Relaxed point defects in Na2PSe2S (C2/m)

Each is one defect in a periodic cell, named by the atoms that it adds and removes. Nearby atoms may have rearranged, and its site needn't be the most stable one. Unless it was free, the lattice is the bulk crystal's, which may come from another functional.

S in place of one Na atom (Na15P8S9Se16, charge +2, atomic moments summing to 0.6 μB), relaxed in r2SCAN+rVV10:
48
Lattice="-5.7201 -5.8673 7.4272 -5.7201 5.8673 7.4272 -7.8749 -5.8673 -7.2117" pbc="T T T"
Na -5.589 -3.841 -3.777
S -9.347 -3.174 -2.605
Se -4.531 -1.75 -1.693
S -11.656 -5.844 -1.5
Se -7.468 -3.638 -1.523
Se -10.899 -2.057 -1.489
Na -10.295 -7.846 0.107
Na -10.237 -4.176 0.394
Na -6.717 -1.613 0.376
P -3.423 0.08 1.142
P -13.718 -5.887 1.334
P -6.815 -5.886 1.267
P -10.126 -0.019 1.276
Se -5.701 -4.092 1.801
Se -2.489 -1.8 1.774
S -12.093 0.022 1.763
S -5.341 0.245 1.776
Se -12.6 -7.662 1.904
S -8.743 -5.925 1.875
Se -9.144 -1.853 1.913
Se -12.598 -4.119 2.001
Na -4.647 -1.789 3.704
Na -4.476 2.041 3.728
Na -14.828 -4.059 3.828
Na -7.874 -3.944 3.779
Na -11.451 -1.918 3.789
Se -10.126 -4.032 5.646
Se -6.843 -1.698 5.618
Se -13.833 -1.515 5.604
S -7.16 -5.914 5.722
Se -17.006 -4.297 5.701
S -10.657 0.034 5.739
Se -6.706 1.918 5.72
S -13.797 -5.83 5.819
P -9.101 -5.85 6.305
P -5.718 0.049 6.285
P -15.677 -5.833 6.436
P -12.549 -0.009 6.421
Na -5.714 -3.961 7.293
Na -12.532 -3.821 7.361
Na -9.113 1.867 7.402
Na -9.12 -1.866 7.458
Na -5.838 4.003 7.567
Se -7.967 -4.047 9.112
S -7.761 -0.017 9.108
Se -11.47 -1.841 9.2
Se -14.772 -4.076 9.259
Na -13.679 -2.026 11.221

S in place of one Na atom (Na15P8S9Se16, charge -2, atomic moments summing to 0.6 μB), loosely relaxed in r2SCAN+rVV10:
48
Lattice="-5.7201 -5.8673 7.4272 -5.7201 5.8673 7.4272 -7.8749 -5.8673 -7.2117" pbc="T T T"
Na -5.644 -3.986 -3.541
Se -8.044 -3.904 -2.069
Se -4.522 -1.814 -1.863
S -11.618 -5.89 -1.602
Se -11.383 -1.7 -1.518
Na -6.893 -1.931 -0.127
Na -10.119 -3.939 0.007
Na -10.144 -7.737 0.079
Na -13.67 -9.809 0.36
P -3.418 -0.028 1.141
P -6.77 -5.942 1.252
P -13.537 -5.797 1.33
P -10.252 0.017 1.311
Se -2.434 -1.947 1.693
S -5.401 -0.115 1.719
S -8.732 -5.915 1.832
Se -5.793 -4.032 1.762
Se -12.402 -7.566 1.885
Se -12.418 -3.996 1.874
Se -9.131 -1.785 1.858
S -12.174 -0.022 1.965
Na -4.595 -2.005 3.674
Na -4.552 1.879 3.692
Na -7.964 -3.958 3.789
S -14.75 -8.247 3.895
Na -14.755 -3.822 3.89
Na -11.32 -2.005 3.905
Se -6.708 1.838 5.645
S -7.185 -5.914 5.743
Se -6.782 -1.788 5.721
Se -10.128 -4.033 5.821
S -14.037 -5.687 5.932
Se -17.091 -3.999 5.915
Se -13.48 -1.949 5.885
S -10.514 -0.116 5.862
P -9.145 -5.941 6.329
P -5.664 0.016 6.266
P -12.498 -0.029 6.44
P -15.969 -5.798 6.462
Na -9.167 1.879 7.336
Na -5.777 3.999 7.489
Na -12.47 -3.988 7.675
Na -9.019 -1.933 7.704
S -7.595 0.177 9.072
Se -14.931 -4.026 9.359
Se -11.39 -1.813 9.447
Se -7.873 -3.905 9.645
Na -13.681 -1.99 11.216

S in place of one P atom (Na16P7S9Se16, charge -1), relaxed in r2SCAN+rVV10:
48
Lattice="-5.7201 -5.8673 7.4272 -5.7201 5.8673 7.4272 -7.8749 -5.8673 -7.2117" pbc="T T T"
Na -5.511 -3.705 -3.706
Se -4.417 -1.813 -1.656
Se -7.929 -3.997 -1.625
S -11.742 -5.869 -1.546
Se -11.171 -1.819 -1.543
Na -10.169 -4.078 0.247
Na -6.675 -1.961 0.19
Na -10.168 -7.653 0.255
P -6.871 -5.867 1.102
P -3.376 0 1.227
P -13.662 -5.867 1.343
P -10.11 0.001 1.271
Se -2.304 -1.808 1.791
S -12.056 0.004 1.818
S -5.314 0.002 1.813
Se -12.586 -7.685 1.904
Se -12.585 -4.05 1.902
Se -9.045 -1.818 1.855
S -8.808 -5.864 1.979
Se -5.751 -4.064 1.984
Na -11.235 -2.163 3.721
Na -4.643 -2.048 3.722
Na -4.639 2.051 3.718
Na -7.918 -3.979 3.784
Na -14.733 -7.883 3.911
Na -14.729 -3.855 3.91
S -12.704 0.001 5.065
S -10.71 -0.003 5.539
Se -6.899 -1.797 5.732
Se -6.894 1.803 5.731
S -13.88 -5.869 5.821
S -7.137 -5.868 5.78
Se -10.136 -4.053 5.773
Se -13.655 -1.867 5.798
Se -16.884 -4.038 5.89
P -5.799 0.002 6.281
P -15.812 -5.866 6.436
P -9.074 -5.867 6.375
Na -5.705 -3.979 7.378
Na -5.705 3.984 7.381
Na -12.402 -3.909 7.611
Na -9.263 -1.863 7.577
Na -9.266 1.858 7.571
Se -8.02 -4.062 9.22
S -7.702 0.002 9.21
Se -14.759 -4.052 9.286
Se -11.474 -1.808 9.408
Na -13.639 -1.885 11.211

S in place of one P atom (Na16P7S9Se16, charge -3), loosely relaxed in r2SCAN+rVV10:
48
Lattice="-5.7201 -5.8673 7.4272 -5.7201 5.8673 7.4272 -7.8749 -5.8673 -7.2117" pbc="T T T"
Na -5.653 -3.948 -3.591
Se -7.879 -3.646 -1.814
Se -4.467 -1.808 -1.655
S -11.663 -5.87 -1.604
Se -11.313 -1.811 -1.543
Na -9.991 -7.698 0.061
Na -9.978 -4.05 0.057
Na -6.776 -2.01 0.197
Na -13.596 -1.894 0.233
P -6.786 -5.865 1.204
P -3.407 0.005 1.191
P -13.543 -5.87 1.302
P -10.238 -0.003 1.286
Se -2.33 -1.797 1.779
S -12.182 0.006 1.848
S -5.341 0.009 1.794
Se -12.459 -7.668 1.858
Se -12.453 -4.077 1.863
Se -9.187 -1.822 1.889
S -8.774 -5.866 1.971
Se -5.732 -4.016 2.118
Na -4.561 -2.012 3.734
Na -4.567 2.018 3.732
Na -7.997 -3.932 3.794
Na -14.763 -7.785 3.869
Na -14.761 -3.98 3.872
Na -11.4 -1.899 3.859
S -12.486 0.02 5.521
Se -13.651 -2.208 5.59
S -10.251 0.027 5.605
Se -6.792 -1.813 5.713
Se -6.786 1.822 5.721
S -7.164 -5.869 5.776
Se -10.187 -4.06 5.762
S -14.013 -5.883 5.906
Se -17.042 -4.086 5.877
P -9.112 -5.867 6.349
P -5.714 0.002 6.251
P -15.935 -5.878 6.456
Na -5.735 -3.97 7.434
Na -9.327 -1.794 7.493
Na -9.31 1.809 7.518
Na -12.512 -3.843 7.58
S -7.609 -0.006 9.135
Se -8.061 -4.048 9.191
Se -14.889 -4.058 9.305
Se -11.459 -1.858 9.525
Na -13.714 -1.938 11.219

S in place of one P atom (Na16P7S9Se16, charge -2, atomic moments summing to 0.6 μB), loosely relaxed in r2SCAN+rVV10:
48
Lattice="-5.7201 -5.8673 7.4272 -5.7201 5.8673 7.4272 -7.8749 -5.8673 -7.2117" pbc="T T T"
Na -5.62 -3.829 -3.644
Se -7.827 -3.729 -1.7
Se -4.45 -1.8 -1.651
S -11.706 -5.871 -1.588
Se -11.26 -1.806 -1.555
Na -10.047 -7.691 0.127
Na -10.048 -4.047 0.112
Na -6.722 -1.963 0.226
P -6.826 -5.867 1.138
P -3.388 0 1.212
P -13.594 -5.867 1.317
P -10.194 0.001 1.278
Se -2.325 -1.815 1.781
S -12.138 0.003 1.834
S -5.324 0.002 1.814
Se -12.51 -7.673 1.866
S -8.792 -5.862 1.945
Se -12.504 -4.065 1.868
Se -9.137 -1.817 1.872
Se -5.745 -4.05 2.047
Na -4.615 -2.039 3.726
Na -4.614 2.038 3.725
Na -7.976 -3.961 3.778
Na -11.345 -2.038 3.787
Na -14.735 -7.834 3.891
Na -14.735 -3.895 3.89
S -12.558 0.001 5.327
S -10.47 -0.002 5.609
Se -13.555 -2.132 5.729
Se -6.856 -1.803 5.719
Se -6.853 1.807 5.718
S -7.147 -5.869 5.775
Se -10.163 -4.06 5.779
S -13.965 -5.868 5.859
Se -16.978 -4.054 5.878
P -5.759 0.001 6.26
P -15.893 -5.865 6.441
P -9.088 -5.866 6.364
Na -5.729 -3.974 7.405
Na -5.721 3.971 7.408
Na -9.305 -1.823 7.535
Na -9.308 1.822 7.527
Na -12.442 -3.905 7.646
Se -8.042 -4.056 9.215
S -7.647 0.004 9.172
Se -14.846 -4.057 9.306
Se -11.469 -1.821 9.472
Na -13.696 -1.897 11.206

S in place of one Se atom (Na16P8S9Se15, charge -2), loosely relaxed in r2SCAN+rVV10:
48
Lattice="-5.7201 -5.8673 7.4272 -5.7201 5.8673 7.4272 -7.8749 -5.8673 -7.2117" pbc="T T T"
Na -5.605 -3.994 -3.554
Se -4.489 -1.719 -1.671
Se -7.837 -4.046 -1.583
Se -11.268 -1.778 -1.592
S -11.723 -5.688 -1.535
Na -6.781 -1.887 0.149
Na -10.287 -3.975 0.154
Na -13.518 -9.626 0.418
Na -10.442 -7.626 0.389
P -6.756 -5.812 1.242
P -3.395 0.003 1.199
P -10.228 -0.023 1.317
P -13.372 -6.245 1.412
Se -5.582 -4.052 1.775
Se -2.334 -1.835 1.762
S -5.338 0.008 1.784
S -8.684 -5.697 1.887
Se -9.175 -1.861 1.869
S -12.171 -0.068 1.882
Se -12.508 -4.204 2.04
S -12.439 -7.825 2.5
Na -4.571 2.008 3.704
Na -14.781 -4.074 3.816
Na -11.494 -2.13 3.794
Na -7.827 -3.708 3.882
Na -4.514 -1.801 3.851
Na -14.702 -7.894 4.002
Se -6.975 1.935 5.094
Se -6.722 -1.762 5.694
S -10.619 -0.109 5.747
S -7.159 -5.77 5.799
Se -10.164 -3.986 5.806
S -13.969 -5.868 5.904
Se -16.962 -4.004 5.924
Se -13.719 -1.782 5.888
P -5.858 0.271 6.343
P -9.102 -5.816 6.358
P -12.539 -0.021 6.404
P -15.918 -5.851 6.477
Na -8.888 1.781 7.315
Na -5.8 3.709 7.265
Na -12.542 -3.957 7.547
Na -9.014 -1.865 7.483
Se -11.462 -1.779 9.241
S -7.523 -0.24 9.229
Se -8.068 -4.053 9.255
Se -14.843 -4.125 9.363
Na -13.718 -1.753 11.203

One interstitial Na atom (Na37P18S18Se36, charge +1), relaxed in r2SCAN+rVV10:
109
Lattice="-2.3214 11.7347 7.3733 4.4761 -11.7347 7.2655 12.5176 5.8673 -7.5349" pbc="T T T"
Na 11.37 1.983 -3.843
Na 7.949 3.882 -3.803
Na 11.358 9.77 -3.845
S 12.151 0.029 -1.889
Se 9.126 1.799 -1.901
Se 12.547 4.053 -1.94
S 8.735 5.859 -1.85
Se 12.545 7.685 -1.949
Se 9.118 9.936 -1.903
Se 5.738 4.048 -1.832
P 10.21 0.003 -1.306
P 6.798 5.862 -1.269
P 10.202 11.731 -1.301
Na 13.603 -1.839 -0.208
Na 13.6 1.891 -0.193
Na 10.207 3.961 -0.205
Na 10.201 7.769 -0.215
Na 6.795 -1.902 -0.134
Na 6.793 1.837 -0.125
Na 3.369 3.969 -0.067
Na 6.804 9.875 -0.114
Na 10.225 15.709 -0.136
P 13.598 -5.866 0.933
P 13.593 5.874 0.934
P 10.184 -0.007 0.972
P 6.748 5.862 1.004
P 10.184 11.732 0.978
P 3.398 -0.005 1.077
S 11.66 -5.864 1.508
Se 14.656 -4.052 1.499
S 15.054 0.004 1.479
S 11.637 5.873 1.534
Se 7.862 -4.057 1.61
Se 11.267 -1.804 1.564
S 8.243 -0.033 1.553
Se 4.46 1.815 1.65
Se 11.217 1.823 1.565
Se 7.848 4.054 1.621
S 4.834 5.863 1.627
Se 7.848 7.668 1.626
Se 11.215 9.894 1.556
S 8.244 11.755 1.573
Se 11.267 13.523 1.584
Se 7.85 15.784 1.608
Se 4.466 -1.811 1.666
S 1.464 0.001 1.682
Se 1.063 4.064 1.743
Se 4.461 9.917 1.657
Na 9.181 5.863 3.422
Na 12.439 -3.887 3.465
Na 9.025 -1.985 3.509
Na 9.027 1.838 3.516
Na 12.534 3.837 3.478
Na 12.529 7.91 3.481
Na 9.04 9.886 3.526
Na 5.635 -3.9 3.571
Na 2.25 -1.959 3.626
Na 2.249 1.959 3.621
Na 5.587 3.843 3.577
Na 5.578 7.879 3.574
Na 2.228 9.773 3.622
Se 10.223 -4.053 5.433
Se 13.623 1.819 5.395
Se 10.242 4.063 5.401
S 13.252 5.869 5.416
Se 10.239 7.676 5.407
Se 6.818 -9.931 5.467
S 6.422 -5.861 5.528
Se 3.413 -4.059 5.538
Se 6.812 -1.801 5.463
S 9.832 -0.028 5.469
Se 6.853 1.821 5.477
Se 3.428 4.045 5.536
S 6.439 5.863 5.506
Se 3.416 7.661 5.526
Se 6.852 9.91 5.475
Se 3.43 -7.683 5.56
S 3.015 0.002 5.59
S -0.381 5.856 5.642
Se 0.018 9.918 5.593
S 3.023 11.731 5.567
P 11.335 5.869 6.034
P 4.487 -5.859 6.131
P 7.893 -0.008 6.065
P 4.49 5.858 6.111
P 1.078 0.003 6.181
P 1.086 11.73 6.169
Na 7.853 -3.971 7.19
Na 11.271 1.852 7.151
Na 7.872 3.968 7.226
Na 7.866 7.766 7.226
Na 4.513 -9.838 7.278
Na 4.485 -1.884 7.254
Na 4.498 1.88 7.259
Na 1.085 3.986 7.324
Na 1.073 7.746 7.32
P 7.877 -0.001 8.345
P 4.474 -5.862 8.412
P 4.486 5.862 8.398
S 5.941 0.001 8.937
Se 8.946 1.808 8.931
Se 5.537 -4.047 8.989
Se 2.145 1.813 9.047
Se 5.547 4.052 8.991
S 2.55 5.863 8.993
Se 2.146 -1.798 9.053
Na 6.716 1.959 10.887
Na 3.336 -3.909 10.965
Na 3.338 3.913 10.966

One Na vacancy (Na35P18S18Se36, charge -1), relaxed in r2SCAN+rVV10:
107
Lattice="-2.3214 11.7347 7.3733 4.4761 -11.7347 7.2655 12.5176 5.8673 -7.5349" pbc="T T T"
Na 11.378 1.967 -3.829
Na 7.978 3.904 -3.801
Se 12.477 7.624 -2.016
S 12.144 -0.021 -1.875
Se 9.135 1.791 -1.881
Se 12.552 4.015 -1.914
Se 5.752 4.046 -1.835
S 8.756 5.844 -1.831
Se 9.096 9.934 -1.824
P 10.206 -0.015 -1.291
P 10.212 11.708 -1.295
P 6.819 5.856 -1.244
Na 13.636 1.868 -0.202
Na 10.21 3.979 -0.154
Na 10.215 7.775 -0.179
Na 10.189 15.7 -0.171
Na 6.809 -1.894 -0.104
Na 13.64 -1.918 -0.131
Na 6.781 1.866 -0.1
Na 3.396 4.005 -0.074
Na 6.809 9.866 -0.075
P 13.623 -5.862 0.944
P 13.584 5.861 0.919
P 10.185 -0.012 0.989
P 6.795 5.858 1.037
P 10.184 11.734 0.99
P 3.38 -0.012 1.078
S 15.051 -0.003 1.422
S 11.68 -5.843 1.546
S 11.649 5.866 1.532
Se 7.85 -4.073 1.625
Se 14.721 -4.107 1.585
Se 11.226 -1.833 1.581
S 8.247 -0.003 1.591
Se 11.255 1.799 1.57
Se 7.849 4.039 1.626
S 4.858 5.864 1.633
Se 7.865 7.662 1.632
Se 11.254 9.923 1.591
S 8.25 11.741 1.615
Se 11.25 13.548 1.585
Se 7.845 15.752 1.61
Se 4.455 -1.818 1.664
S 1.445 -0.024 1.668
Se 4.425 1.806 1.675
Se 1.106 4.077 1.669
Se 4.442 9.917 1.67
Na 12.586 -3.836 3.517
Na 9.035 -1.985 3.538
Na 9.053 1.972 3.536
Na 12.457 3.892 3.488
Na 12.441 7.834 3.476
Na 9.046 9.758 3.54
Na 5.62 -3.91 3.57
Na 2.226 -1.968 3.638
Na 2.099 2.025 3.589
Na 5.62 3.886 3.57
Na 5.639 7.835 3.577
Na 2.211 9.738 3.605
Se 10.249 -4.06 5.432
Se 13.626 1.804 5.384
Se 10.219 4.066 5.436
S 13.226 5.872 5.424
Se 6.824 -9.93 5.477
Se 3.413 -7.678 5.522
S 6.424 -5.866 5.489
Se 3.424 -4.057 5.508
Se 6.806 -1.804 5.478
S 9.816 -0.01 5.476
Se 6.829 1.822 5.491
Se 3.434 4.047 5.527
S 6.424 5.862 5.523
Se 3.426 7.677 5.541
Se 10.242 7.695 5.459
Se 6.82 9.907 5.493
S 2.997 0.018 5.567
Se 0.015 9.913 5.573
S 3.019 11.717 5.569
S -0.376 5.856 5.681
P 11.293 5.87 6.038
P 4.489 -5.867 6.114
P 7.879 0 6.07
P 4.486 5.86 6.122
P 1.057 0.003 6.174
P 1.08 11.719 6.17
Na 11.293 1.87 7.147
Na 7.863 -3.999 7.2
Na 4.443 -1.9 7.247
Na 4.461 1.869 7.248
Na 1.024 3.946 7.248
Na 7.89 4.003 7.234
Na 7.884 7.733 7.222
Na 4.476 -9.823 7.284
Na 1.044 7.728 7.315
P 7.86 -0.002 8.349
P 4.462 -5.889 8.396
P 4.46 5.854 8.402
S 5.923 0.001 8.943
Se 8.934 1.802 8.939
Se 5.52 -4.051 8.962
Se 2.113 1.827 9.023
Se 5.526 4.042 8.988
S 2.524 5.847 8.987
Se 2.145 -1.801 9.07
Na 3.318 -4.052 10.949
Na 6.713 1.965 10.896
Na 3.293 3.891 10.946
